Relaxed structures from a DFT study of gaseous IrHCl2; name: dichlorohydridoiridium

They can include metastable forms and fragments. An ion may have rearranged or come apart. Learned potentials proposed many of the starting structures.

The cation of IrHCl2 (2 Cl, 1 H and 1 Ir atoms, charge +1, quartet), relaxed in ωB97X-D3(BJ):
4
pbc="F F F"
Ir 0.089 -0.127 0.282
H -0.337 0.481 -1.07
Cl -1.825 0.228 1.188
Cl 2.073 -0.582 -0.4

The anion of IrHCl2 (2 Cl, 1 H and 1 Ir atoms, charge -1, doublet), relaxed in ωB97X-D3(BJ):
4
pbc="F F F"
Ir 0.059 -0.19 0.236
H -0.237 0.741 -0.94
Cl -1.985 0.145 1.204
Cl 2.163 -0.696 -0.5
